Relaxed surfaces of IrMo3 (Pm-3n)

Miller indices refer to the conventional cell with roughly a = 5.0 Å. A slab's termination, or an adsorbate's site, needn't be the most stable one. Unless it was free, the lattice is the bulk crystal's, which may come from another functional.

A (100) slab (6 Ir and 18 Mo atoms), relaxed in r2SCAN with the first 8 atoms held:
24
Lattice="4.9671 0 0 0 4.9671 0 0 0 28.2395" pbc="T T F"
Mo 1.242 0 12.257
Mo 3.725 0 12.257
Ir 2.484 2.484 12.257
Mo 0 2.484 13.499
Ir 0 0 14.741
Mo 2.484 1.242 14.741
Mo 2.484 3.725 14.741
Mo 0 2.484 15.982
Mo 1.216 0 7.446
Mo 3.751 0 7.446
Ir 2.484 2.484 7.435
Mo 0 2.484 8.339
Ir 0 0 9.747
Mo 2.484 1.223 9.822
Mo 2.484 3.744 9.822
Mo 0 2.484 10.943
Mo 1.234 0 17.221
Mo 3.733 0 17.221
Ir 2.484 2.484 17.274
Mo 0 2.484 18.484
Mo 2.484 1.224 19.636
Mo 2.484 3.743 19.636
Ir 0 0 19.809
Mo 0 2.484 20.795

A (100) slab (12 Ir and 36 Mo atoms), relaxed in r2SCAN:
48
Lattice="7.0245 0 0 0 7.0245 0 0 0 29.4813" pbc="T T F"
Mo 1.756 1.756 7.479
Ir 0.048 0.048 8.561
Ir 3.464 3.464 8.561
Mo 4.447 0.825 8.652
Mo 6.09 2.687 8.652
Mo 0.825 4.447 8.652
Mo 2.687 6.09 8.652
Mo 5.268 5.268 9.577
Mo 1.756 1.756 9.775
Mo 6.177 0.917 11.049
Mo 4.36 2.595 11.049
Ir 6.988 3.549 10.996
Mo 2.595 4.36 11.049
Mo 0.917 6.177 11.049
Ir 3.549 6.988 10.996
Mo 5.268 5.268 12.163
Mo 1.756 1.756 12.314
Mo 4.38 0.876 13.509
Mo 6.156 2.636 13.509
Ir 3.545 3.545 13.478
Mo 0.876 4.38 13.509
Mo 2.636 6.156 13.509
Ir 6.991 6.991 13.478
Mo 5.268 5.268 14.729
Mo 1.756 1.756 14.752
Ir 3.479 0.033 16.004
Mo 6.148 0.868 15.973
Mo 4.389 2.644 15.973
Ir 0.033 3.479 16.004
Mo 2.644 4.389 15.973
Mo 0.868 6.148 15.973
Mo 5.268 5.268 17.168
Mo 1.756 1.756 17.318
Mo 4.43 0.848 18.432
Mo 6.107 2.665 18.432
Mo 0.848 4.43 18.432
Mo 2.665 6.107 18.432
Ir 0.037 0.037 18.486
Ir 3.476 3.476 18.486
Mo 5.268 5.268 19.707
Mo 1.756 1.756 19.904
Mo 6.2 0.935 20.83
Mo 4.337 2.578 20.83
Mo 2.578 4.337 20.83
Mo 0.935 6.2 20.83
Ir 6.976 3.561 20.921
Ir 3.561 6.976 20.921
Mo 5.268 5.268 22.002

A (210) slab (20 Ir and 60 Mo atoms), relaxed in r2SCAN:
80
Lattice="4.9671 0 0 0 22.2136 0 0 0 25.6868" pbc="T T F"
Ir 0 22.085 7.687
Mo 0 4.517 8.016
Mo 0 15.569 8.085
Mo 2.484 0.67 8.25
Ir 2.484 3.341 8.388
Ir 2.484 14.398 8.412
Mo 2.484 6.036 8.511
Mo 2.484 11.664 8.489
Mo 2.484 17.064 8.503
Mo 1.281 19.926 8.579
Mo 3.686 19.926 8.579
Mo 1.258 8.888 8.658
Mo 3.709 8.888 8.658
Mo 0 2.332 8.896
Mo 0 13.369 9.022
Ir 0 6.719 9.309
Ir 0 17.793 9.309
Mo 0 11.104 9.93
Mo 0 0.087 10.166
Mo 2.484 1.657 10.518
Ir 2.484 21.177 10.53
Mo 1.246 4.465 10.635
Mo 3.721 4.465 10.635
Mo 2.484 7.246 10.633
Mo 2.484 12.786 10.601
Mo 2.484 18.281 10.618
Ir 2.484 10.06 10.711
Mo 1.234 15.522 10.671
Mo 3.733 15.522 10.671
Mo 0 20.006 11.129
Mo 0 8.957 11.259
Ir 0 2.271 11.695
Ir 0 13.253 11.78
Mo 0 6.609 12.144
Mo 0 17.759 12.226
Mo 2.484 2.835 12.782
Ir 2.484 5.553 12.843
Mo 1.243 11.122 12.848
Mo 3.724 11.122 12.848
Ir 2.484 16.66 12.843
Mo 2.484 19.436 12.803
Mo 1.243 22.199 12.839
Mo 3.724 22.199 12.839
Mo 2.484 8.272 12.904
Mo 2.484 13.885 12.883
Mo 0 4.498 13.542
Mo 0 15.562 13.46
Ir 0 20.067 13.907
Ir 0 8.836 13.992
Mo 0 2.15 14.428
Mo 0 13.315 14.557
Ir 2.484 1.046 14.976
Mo 1.234 17.798 15.016
Mo 3.733 17.798 15.016
Mo 2.484 3.861 15.054
Mo 1.246 6.642 15.052
Mo 3.721 6.642 15.052
Mo 2.484 15.04 15.069
Mo 2.484 20.534 15.086
Mo 2.484 9.45 15.169
Ir 2.484 12.144 15.157
Mo 0 11.019 15.521
Mo 0 0.002 15.757
Ir 0 4.388 16.378
Ir 0 15.527 16.378
Mo 0 19.952 16.664
Mo 0 8.775 16.791
Mo 1.258 2.218 17.029
Mo 3.709 2.218 17.029
Mo 1.281 13.395 17.108
Mo 3.686 13.395 17.108
Mo 2.484 5.071 17.176
Mo 2.484 16.256 17.183
Mo 2.484 21.656 17.197
Ir 2.484 7.765 17.298
Ir 2.484 18.922 17.275
Mo 2.484 10.437 17.437
Mo 0 17.751 17.602
Mo 0 6.59 17.671
Ir 0 11.235 18

A (111) slab (16 Ir and 48 Mo atoms), relaxed in r2SCAN:
64
Lattice="7.0245 0 0 0 12.1669 0 0 0 26.051" pbc="T T F"
Ir 0.017 12.163 7.571
Mo 5.982 9.596 8.141
Mo 5.343 2.228 8.213
Mo 6.369 6.626 8.197
Mo 2.797 0.26 8.26
Mo 2.37 3.441 8.32
Mo 1.772 8.379 8.265
Ir 6.916 4.159 8.758
Ir 3.617 10.026 8.811
Mo 5.242 0.044 9.331
Mo 0.964 1.547 9.347
Mo 4.275 4.603 9.34
Mo 1.751 6.195 9.389
Mo 4.44 7.419 9.353
Mo 0.857 10.558 9.36
Ir 3.57 2.014 10.173
Ir 6.949 8.163 10.205
Mo 1.756 4.063 10.811
Mo 6.164 2.476 10.912
Mo 6.107 5.512 10.909
Mo 2.658 8.593 10.871
Mo 2.618 11.683 10.875
Mo 5.312 10.202 10.981
Ir 0.042 0.003 11.509
Ir 3.475 6.047 11.624
Mo 5.206 8.055 12.244
Mo 4.381 0.499 12.325
Mo 1.769 2.063 12.332
Mo 4.38 3.548 12.277
Mo 0.892 6.624 12.258
Mo 0.912 9.631 12.335
Ir 0.007 4.097 13.012
Ir 3.506 10.098 13.039
Mo 6.156 1.529 13.726
Mo 2.6 4.564 13.716
Mo 1.744 12.132 13.719
Mo 5.33 6.14 13.807
Mo 2.62 7.57 13.793
Mo 6.157 10.647 13.774
Ir 0.037 8.148 14.427
Ir 3.47 2.025 14.542
Mo 5.225 3.993 15.071
Mo 4.429 8.682 15.142
Mo 4.373 11.719 15.139
Mo 0.894 2.512 15.176
Mo 0.855 5.601 15.18
Mo 1.756 10.132 15.24
Ir 3.588 6.031 15.846
Ir 6.966 0.014 15.878
Mo 2.548 0.481 16.704
Mo 5.295 1.984 16.72
Mo 2.655 3.636 16.691
Mo 6.097 6.775 16.698
Mo 1.762 7.999 16.662
Mo 6.262 9.592 16.711
Ir 6.92 4.168 17.24
Ir 3.621 10.036 17.293
Mo 1.142 10.753 17.731
Mo 0.715 1.768 17.791
Mo 1.741 5.816 17.786
Mo 5.194 11.967 17.838
Mo 4.555 4.599 17.91
Mo 4.168 7.569 17.854
Ir 3.495 2.031 18.48

A (211) slab (12 Ir and 36 Mo atoms), relaxed in r2SCAN:
48
Lattice="7.0245 0 0 0 8.6033 0 0 0 25.733" pbc="T T F"
Mo 2.413 3.599 7.654
Mo 4.612 7.901 7.654
Mo 1.67 0.492 7.901
Ir 6.939 2.75 7.903
Mo 5.355 4.793 7.901
Ir 0.085 7.052 7.903
Mo 4.266 2.195 8.29
Mo 2.759 6.497 8.29
Mo 6.089 0.75 9.284
Mo 0.935 5.052 9.284
Mo 1.796 2.168 9.746
Mo 5.228 6.47 9.746
Ir 3.443 0.036 9.903
Ir 3.582 4.338 9.903
Mo 6.17 3.608 10.343
Mo 0.855 7.909 10.343
Mo 4.386 2.151 11.333
Mo 2.639 6.452 11.333
Ir 0.003 1.383 11.772
Ir 7.022 5.684 11.772
Mo 1.757 3.494 11.918
Mo 5.267 7.796 11.918
Mo 2.636 0.736 12.412
Mo 4.388 5.038 12.412
Mo 6.149 3.566 13.321
Mo 0.876 7.867 13.321
Mo 5.27 0.807 13.814
Mo 1.755 5.109 13.814
Ir 3.515 2.919 13.961
Ir 3.509 7.221 13.961
Mo 0.873 2.151 14.4
Mo 6.151 6.453 14.4
Mo 2.657 0.694 15.39
Mo 4.367 4.995 15.39
Ir 6.955 4.266 15.83
Ir 0.07 8.567 15.83
Mo 5.309 2.134 15.987
Mo 1.716 6.435 15.987
Mo 2.577 3.552 16.449
Mo 4.447 7.853 16.449
Mo 0.754 2.106 17.443
Mo 6.271 6.408 17.443
Ir 3.427 1.552 17.83
Mo 5.182 3.81 17.832
Ir 3.598 5.853 17.83
Mo 1.843 8.112 17.832
Mo 5.925 0.702 18.079
Mo 1.1 5.004 18.079

A (110) slab (12 Ir and 36 Mo atoms), relaxed in r2SCAN:
48
Lattice="4.9671 0 0 0 14.0491 0 0 0 25.1168" pbc="T T F"
Mo 1.243 12.288 7.551
Mo 3.724 12.288 7.551
Mo 0 0.884 8.242
Mo 2.484 9.665 8.221
Mo 0 8.007 8.398
Mo 2.484 2.509 8.458
Ir 2.484 0.006 8.894
Ir 0 10.505 8.884
Ir 0 3.46 9.121
Ir 2.484 7.122 9.098
Mo 2.484 4.524 9.815
Mo 0 6.124 9.898
Mo 2.484 11.336 9.949
Mo 0 13.227 9.938
Mo 1.237 8.77 10.85
Mo 3.73 8.77 10.85
Mo 1.244 1.775 10.853
Mo 3.723 1.775 10.853
Mo 0 11.335 11.621
Mo 2.484 13.247 11.623
Mo 0 4.374 11.657
Mo 2.484 6.082 11.712
Ir 2.484 3.475 12.523
Ir 0 0 12.558
Ir 0 7.025 12.558
Ir 2.484 10.574 12.594
Mo 2.484 7.967 13.405
Mo 2.484 0.802 13.494
Mo 0 2.714 13.496
Mo 0 9.675 13.46
Mo 1.237 5.279 14.267
Mo 3.73 5.279 14.267
Mo 1.244 12.274 14.264
Mo 3.723 12.274 14.264
Mo 0 0.822 15.179
Mo 2.484 2.713 15.168
Mo 0 7.925 15.218
Mo 2.484 9.525 15.302
Ir 2.484 6.927 16.019
Ir 0 10.589 15.995
Ir 0 3.544 16.233
Ir 2.484 14.043 16.223
Mo 0 6.042 16.718
Mo 2.484 11.54 16.659
Mo 2.484 4.384 16.896
Mo 0 13.165 16.875
Mo 1.243 1.761 17.566
Mo 3.724 1.761 17.566

A (310) slab (28 Ir and 84 Mo atoms), relaxed in r2SCAN:
112
Lattice="4.9671 0 0 0 31.4147 0 0 0 25.5752" pbc="T T F"
Mo 1.254 29.035 7.658
Mo 3.713 29.035 7.658
Mo 2.484 0.348 7.837
Mo 2.484 16.325 7.752
Mo 0 4.209 7.905
Mo 0 20.131 7.875
Ir 2.484 18.988 8.039
Ir 2.484 3.009 8.114
Ir 0 10.702 8.29
Mo 2.484 5.639 8.529
Mo 0 17.823 8.486
Mo 2.484 21.589 8.547
Ir 0 26.71 8.509
Mo 0 1.927 8.6
Mo 1.283 8.466 8.929
Mo 3.684 8.466 8.929
Mo 2.484 11.511 8.963
Mo 1.266 24.418 9.126
Mo 3.701 24.418 9.126
Mo 0 15.441 9.225
Mo 0 30.971 9.217
Mo 2.484 27.125 9.301
Ir 0 6.253 9.404
Ir 2.484 14.177 9.368
Ir 0 22.136 9.474
Mo 0 13.052 9.788
Ir 2.484 29.824 9.829
Mo 2.484 16.988 9.96
Mo 2.484 1.108 10.107
Mo 1.245 19.678 10.444
Mo 3.723 19.678 10.444
Mo 0 28.763 10.375
Mo 1.238 3.843 10.498
Mo 3.729 3.843 10.498
Mo 0 10.621 10.744
Mo 2.484 6.606 10.769
Mo 2.484 22.396 10.852
Ir 2.484 9.496 11.011
Mo 0 26.375 11.103
Ir 0 17.328 11.173
Ir 0 1.482 11.323
Mo 2.484 12.187 11.32
Ir 2.484 25.218 11.353
Mo 0 8.241 11.486
Mo 0 23.985 11.7
Mo 1.249 14.942 11.802
Mo 3.718 14.942 11.802
Mo 2.484 27.902 11.784
Mo 1.245 30.647 12.152
Mo 3.722 30.647 12.152
Mo 0 5.87 12.281
Mo 0 21.573 12.297
Mo 2.484 17.72 12.384
Mo 2.484 1.965 12.498
Ir 0 12.567 12.496
Ir 2.484 4.712 12.788
Ir 2.484 20.42 12.788
Mo 2.484 7.459 13.077
Ir 0 28.272 13.08
Mo 2.484 23.119 13.191
Mo 0 3.555 13.294
Mo 0 19.266 13.278
Mo 1.245 10.192 13.423
Mo 3.722 10.192 13.423
Mo 2.484 12.937 13.791
Mo 1.249 25.897 13.773
Mo 3.718 25.897 13.773
Mo 0 16.854 13.875
Mo 0 1.184 14.089
Ir 2.484 15.621 14.222
Ir 0 7.943 14.253
Mo 2.484 28.652 14.255
Ir 0 23.511 14.402
Mo 0 14.464 14.472
Ir 2.484 31.343 14.564
Mo 2.484 18.443 14.723
Mo 2.484 2.819 14.806
Mo 0 30.218 14.831
Mo 1.238 5.582 15.077
Mo 3.729 5.582 15.077
Mo 1.245 21.162 15.131
Mo 3.723 21.162 15.131
Mo 0 12.077 15.2
Mo 2.484 8.316 15.468
Mo 2.484 23.851 15.615
Ir 2.484 11.015 15.746
Mo 0 27.787 15.787
Ir 0 18.703 16.101
Ir 0 3.172 16.171
Ir 2.484 26.663 16.207
Mo 2.484 13.714 16.275
Mo 0 9.868 16.358
Mo 1.266 16.421 16.449
Mo 3.701 16.421 16.449
Mo 0 25.399 16.35
Mo 1.283 0.958 16.646
Mo 3.684 0.958 16.646
Mo 2.484 29.328 16.612
Mo 2.484 3.785 17.046
Mo 0 7.498 16.975
Mo 2.484 19.25 17.028
Ir 0 14.129 17.067
Mo 0 23.017 17.089
Ir 0 30.137 17.285
Ir 2.484 6.415 17.461
Ir 2.484 21.851 17.536
Mo 0 5.215 17.671
Mo 2.484 9.076 17.738
Mo 0 20.708 17.701
Mo 2.484 24.514 17.823
Mo 1.254 11.804 17.917
Mo 3.713 11.804 17.917

A (321) slab (16 Ir and 48 Mo atoms), relaxed in r2SCAN:
64
Lattice="8.6033 0 0 2.8678 10.7302 0 0 0 24.5364" pbc="T T F"
Mo 3.57 8.729 7.453
Mo 5.076 5.768 7.72
Mo 9.399 7.248 7.832
Ir 9.853 9.873 7.79
Mo 7.96 1.648 7.859
Ir 5.765 10.092 7.866
Mo 4.923 0.995 7.983
Mo 3.592 3.713 8.138
Mo 9.174 4.232 8.614
Mo 2.193 1.792 8.663
Mo 6.524 3.343 8.793
Ir 7.286 6.126 8.836
Ir 2.77 6.164 8.767
Mo 7.846 8.732 8.978
Mo 4.974 7.842 9.187
Mo 3.596 10.578 9.285
Mo 6.444 0.624 9.938
Mo 10.781 8.652 10.073
Mo 5.081 4.972 10.229
Ir 4.299 2.278 10.271
Ir 8.623 2.319 10.366
Mo 6.547 10.324 10.402
Mo 2.153 4.092 10.534
Mo 9.362 6.705 10.662
Mo 7.859 4.794 11.208
Mo 6.442 7.392 11.258
Mo 3.538 6.515 11.514
Mo 2.161 1.173 11.581
Ir 4.349 9.23 11.57
Ir 8.594 9.188 11.562
Mo 6.413 2.879 11.866
Mo 7.884 0.151 11.968
Mo 3.587 3.681 12.568
Mo 5.058 0.953 12.67
Mo 9.31 2.659 12.956
Ir 9.989 5.332 12.967
Ir 5.745 5.374 12.974
Mo 2.198 8.047 13.023
Mo 7.897 7.171 13.278
Mo 6.479 9.768 13.328
Mo 4.976 7.857 13.874
Mo 3.582 10.471 14.003
Mo 7.792 4.238 14.135
Ir 2.848 1.514 14.17
Ir 7.172 1.554 14.265
Mo 9.258 9.59 14.307
Mo 3.557 5.911 14.463
Mo 5.027 3.208 14.598
Mo 2.14 3.984 15.251
Mo 9.365 6.721 15.349
Mo 6.493 5.83 15.558
Mo 4.947 0.49 15.743
Ir 7.053 8.436 15.7
Ir 2.966 8.398 15.769
Mo 0.675 2.04 15.874
Mo 5.165 10.331 15.922
Mo 7.879 0.12 16.398
Mo 6.548 2.837 16.553
Mo 3.511 2.184 16.678
Ir 8.573 4.47 16.671
Ir 4.485 4.689 16.746
Mo 4.94 7.314 16.705
Mo 9.263 8.794 16.816
Mo 2.165 5.834 17.083

A (221) slab (28 Ir and 84 Mo atoms), relaxed in r2SCAN:
112
Lattice="11.1068 0 0 -4.4427 13.3281 0 0 0 26.1699" pbc="T T F"
Mo 7.091 1.208 7.527
Mo 1.805 1.265 7.464
Ir 4.451 1.621 7.542
Mo -1.309 5.018 8.137
Mo -3.457 11.817 8.071
Mo 10.161 0.732 8.201
Mo 3.308 4.034 8.178
Ir 3.532 12.295 8.237
Ir 5.46 5.569 8.348
Mo 7.446 7.284 8.292
Mo 1.348 10.873 8.391
Mo -1.2 12.567 8.558
Mo 1.059 5.873 8.687
Mo 0.691 2.934 8.759
Ir 8.835 2.823 8.882
Mo 6.206 3.011 8.913
Mo -1.456 9.558 9.043
Ir 6.787 9.588 8.998
Mo 4.189 9.576 9.073
Mo 1.084 13.299 9.315
Mo 3.237 6.647 9.445
Ir -1.119 7.089 9.593
Mo 7.779 5.368 9.701
Mo 1.13 8.72 9.656
Mo 5.584 12.074 9.697
Mo 3.291 2.111 9.787
Ir 1.16 0.428 9.893
Mo 5.491 7.371 10.229
Mo 7.715 0.722 10.307
Mo -0.553 4.366 10.539
Mo 2.766 11.03 10.544
Mo 4.959 4.346 10.65
Ir 2.179 4.414 10.604
Mo -2.744 11.112 10.565
Ir -0.016 11.131 10.65
Mo 10.013 1.496 10.971
Mo 7.775 8.124 11.042
Ir 5.525 1.831 11.331
Mo 7.799 3.535 11.444
Mo 1.045 6.911 11.427
Ir 3.293 8.546 11.409
Mo 5.553 10.197 11.425
Mo 3.382 0.2 11.47
Mo -1.101 8.9 11.791
Mo 1.093 2.231 11.901
Ir 6.67 5.932 12.216
Mo -1.63 5.954 12.193
Ir 4.533 12.553 12.195
Mo 3.851 5.933 12.265
Mo -3.858 12.583 12.312
Mo 1.756 12.594 12.288
Mo 1.095 9.636 12.678
Mo 3.314 2.985 12.756
Mo 7.786 1.639 13.074
Ir -1.111 3.332 13.085
Mo 1.099 5.025 13.096
Mo 5.533 8.337 13.067
Ir -3.332 9.996 13.085
Mo -1.09 11.655 13.102
Mo 5.572 3.679 13.414
Mo 3.348 10.356 13.492
Mo 5.034 0.731 13.904
Mo 2.687 7.398 13.882
Mo 8.301 7.409 13.858
Ir 2.216 0.732 13.953
Mo 10.515 0.71 13.977
Ir -0.09 7.439 13.975
Mo 7.792 4.433 14.269
Mo 5.544 11.092 14.379
Mo 1.086 3.129 14.726
Mo 5.503 6.464 14.7
Mo -1.111 9.795 14.745
Mo 3.397 13.081 14.743
Ir 3.361 4.833 14.839
Ir 1.15 11.446 14.761
Mo -3.332 11.869 15.128
Mo -1.127 5.168 15.199
Mo 3.926 2.318 15.52
Ir 4.459 8.862 15.52
Ir 6.706 2.25 15.566
Mo 9.438 2.298 15.631
Mo 7.187 8.881 15.605
Mo 1.677 8.962 15.625
Mo 1.171 5.942 15.863
Mo -1.049 12.621 15.941
Ir 7.726 6.236 16.277
Mo 5.594 4.554 16.383
Mo 1.106 1.296 16.469
Mo -1.142 7.918 16.472
Mo 3.312 11.272 16.514
Ir 5.562 12.903 16.577
Mo 5.648 0.017 16.725
Mo 3.359 6.693 16.855
Mo 0.254 10.416 17.097
Mo 5.898 10.435 17.127
Ir -2.344 10.405 17.172
Mo 2.679 3.654 17.257
Ir 0.051 3.841 17.288
Mo 8.194 3.731 17.411
Mo 7.826 0.791 17.483
Mo 5.643 7.425 17.612
Ir 3.425 1.095 17.822
Mo 3.094 9.12 17.779
Ir 0.91 7.697 17.933
Mo -3.004 12.708 17.878
Mo 10.194 1.646 18.033
Mo 5.578 2.63 17.991
Mo -1.276 5.932 17.969
Mo 7.9 8.175 18.099
Ir 4.434 5.043 18.628
Mo 1.795 5.456 18.643
Mo 7.08 5.399 18.706
